Relaxed surfaces of Ca4Ni3O10 (P21/c)

Miller indices refer to the conventional cell with roughly a = 6.5 Å, b = 11.9 Å, c = 5.2 Å, beta = 112.3°. A slab's termination, or an adsorbate's site, needn't be the most stable one. Unless it was free, the lattice is the bulk crystal's, which may come from another functional.

A (010) slab with H added as an adsorbate (8 Ca, 1 H, 6 Ni and 20 O atoms, net moment 1 μB), relaxed in r2SCAN with the first 11 atoms held:
35
Lattice="5.16 0 0 -2.3514 6.0003 0 0 0 26.3857" pbc="T T F"
O -1.679 4.366 6.216
O 0.148 2.666 7.023
Ca -0.095 0.352 7.131
O 2.336 0.363 7.112
Ni -0.163 4.4 7.111
Ca 2.527 2.794 7.638
O 1.384 4.712 8.308
O -1.031 4.686 8.661
Ni 2.585 0.013 8.911
O 3.845 1.322 9.156
O 1.447 1.36 9.548
Ca 0.27 3.275 10.335
Ca 2.87 5.647 10.596
O 0.449 5.617 10.736
Ni 2.826 1.562 10.783
O 2.752 3.392 10.832
O 4.493 1.604 11.575
O 1.918 1.442 12.33
Ni 0.251 1.55 13.13
O 2.864 5.615 13.146
O 0.328 3.366 13.161
Ca 2.869 3.248 13.435
Ca 0.311 5.579 13.436
O 4.048 1.417 14.446
O 1.307 1.265 14.671
Ni 0.017 0.006 15.01
O -1.106 4.699 15.3
O 1.547 4.757 15.547
Ca 0.219 2.87 16.085
Ca 2.525 0.441 16.698
O 0.046 0.383 16.821
Ni 2.856 4.419 16.874
O 2.442 2.679 17.008
O -0.688 4.35 17.866
H -0.815 4.014 18.757

A (010) slab with H added as an adsorbate (8 Ca, 1 H, 6 Ni and 20 O atoms, net moment 1 μB), relaxed in r2SCAN with the first 11 atoms held:
35
Lattice="5.16 0 0 -2.3514 6.0003 0 0 0 26.3857" pbc="T T F"
O -1.679 4.366 6.216
O 0.148 2.666 7.023
Ca -0.095 0.352 7.131
O 2.336 0.363 7.112
Ni -0.163 4.4 7.111
Ca 2.527 2.794 7.638
O 1.384 4.712 8.308
O -1.031 4.686 8.661
Ni 2.585 0.013 8.911
O 3.845 1.322 9.156
O 1.447 1.36 9.548
Ca 0.239 3.254 10.386
Ca 2.869 5.613 10.546
O 0.431 5.613 10.745
Ni 2.829 1.566 10.78
O 2.789 3.387 10.803
O 4.502 1.512 11.568
O 1.924 1.539 12.334
Ni 0.256 1.563 13.121
O 0.186 3.382 13.07
O -2.136 5.617 13.15
Ca 0.318 5.614 13.303
Ca 2.823 3.287 13.494
O 4.045 1.38 14.371
O 1.298 1.307 14.746
Ni 2.8 5.993 14.989
O 1.466 4.735 15.163
O -1.272 4.622 15.625
Ca 0.056 2.819 16.206
Ca 2.506 0.215 16.651
O 4.93 0.376 16.783
Ni 2.431 4.458 16.873
O 2.675 2.582 17.175
O 0.883 4.383 17.756
H 2.448 2.593 18.116

A (010) slab with H added as an adsorbate (8 Ca, 1 H, 6 Ni and 20 O atoms, net moment 3 μB), relaxed in r2SCAN with the first 11 atoms held:
35
Lattice="5.16 0 0 -2.3514 6.0003 0 0 0 26.3857" pbc="T T F"
O -1.679 4.366 6.216
O 0.148 2.666 7.023
Ca -0.095 0.352 7.131
O 2.336 0.363 7.112
Ni -0.163 4.4 7.111
Ca 2.527 2.794 7.638
O 1.384 4.712 8.308
O -1.031 4.686 8.661
Ni 2.585 0.013 8.911
O 3.845 1.322 9.156
O 1.447 1.36 9.548
Ca 0.266 3.273 10.253
Ca 2.878 5.684 10.647
O 0.456 5.621 10.742
Ni 2.824 1.569 10.781
O 2.717 3.4 10.801
O 4.484 1.681 11.604
O 1.902 1.476 12.33
O 2.931 5.582 13.084
Ni 0.249 1.53 13.173
Ca 2.875 3.264 13.283
O 0.276 3.359 13.357
Ca 0.299 5.629 13.42
O 4.018 1.405 14.383
O 1.282 1.221 14.759
Ni 5.081 0.039 15.115
O 1.329 4.94 15.499
O -1.409 4.672 15.807
Ca -0.084 2.836 15.993
Ni 2.311 4.058 16.793
Ca 2.376 0.259 16.976
O 2.989 2.506 17.147
O 0.095 0.784 17.269
O 0.96 4.153 17.836
H -0.287 1.196 18.054

A (010) slab with H added as an adsorbate (8 Ca, 1 H, 6 Ni and 20 O atoms, net moment 1 μB), relaxed in r2SCAN with the first 11 atoms held:
35
Lattice="5.16 0 0 -2.3514 6.0003 0 0 0 26.3857" pbc="T T F"
O -1.679 4.366 6.216
O 0.148 2.666 7.023
Ca -0.095 0.352 7.131
O 2.336 0.363 7.112
Ni -0.163 4.4 7.111
Ca 2.527 2.794 7.638
O 1.384 4.712 8.308
O -1.031 4.686 8.661
Ni 2.585 0.013 8.911
O 3.845 1.322 9.156
O 1.447 1.36 9.548
Ca 0.241 3.257 10.364
Ca 2.866 5.613 10.552
O 0.431 5.614 10.747
Ni 2.83 1.571 10.778
O 2.785 3.389 10.783
O 4.507 1.527 11.561
O 1.929 1.552 12.334
Ni 0.255 1.564 13.115
O 0.192 3.38 13.113
O -2.149 5.616 13.153
Ca 0.316 5.616 13.296
Ca 2.785 3.284 13.557
O 4.046 1.383 14.368
O 1.297 1.315 14.73
Ni -0.007 0.016 14.997
O 1.437 4.802 15.21
O -1.253 4.671 15.614
Ca -0.004 2.815 16.141
Ca 2.564 0.433 16.62
O 4.978 0.389 16.804
Ni 2.534 4.418 16.848
O 2.838 2.662 16.962
O 0.9 4.381 17.82
H 1.043 4.049 18.709

A (010) slab (8 Ca, 6 Ni and 20 O atoms), relaxed in r2SCAN with the first 11 atoms held:
34
Lattice="5.16 0 0 -2.3514 6.0003 0 0 0 26.3857" pbc="T T F"
O -1.679 4.366 6.216
O 0.148 2.666 7.023
Ca -0.095 0.352 7.131
O 2.336 0.363 7.112
Ni -0.163 4.4 7.111
Ca 2.527 2.794 7.638
O 1.384 4.712 8.308
O -1.031 4.686 8.661
Ni 2.585 0.013 8.911
O 3.845 1.322 9.156
O 1.447 1.36 9.548
Ca 0.255 3.265 10.358
Ca 2.864 5.623 10.557
Ni 2.832 1.573 10.776
O 2.786 3.393 10.781
O 0.433 5.618 10.75
O 4.509 1.544 11.553
O 1.929 1.548 12.334
Ni 0.251 1.573 13.111
O 0.201 3.394 13.102
O -2.148 5.619 13.136
Ca 0.285 5.624 13.323
Ca 2.837 3.269 13.532
O 4.024 1.36 14.338
O 1.262 1.323 14.732
Ni 0.001 0.013 14.974
O 1.546 4.685 15.226
O -1.198 4.712 15.577
Ca -0.053 2.796 16.251
Ca 2.483 0.354 16.749
O 4.912 0.363 16.773
Ni 2.414 4.401 16.777
O 2.723 2.666 16.864
O 0.897 4.37 17.67
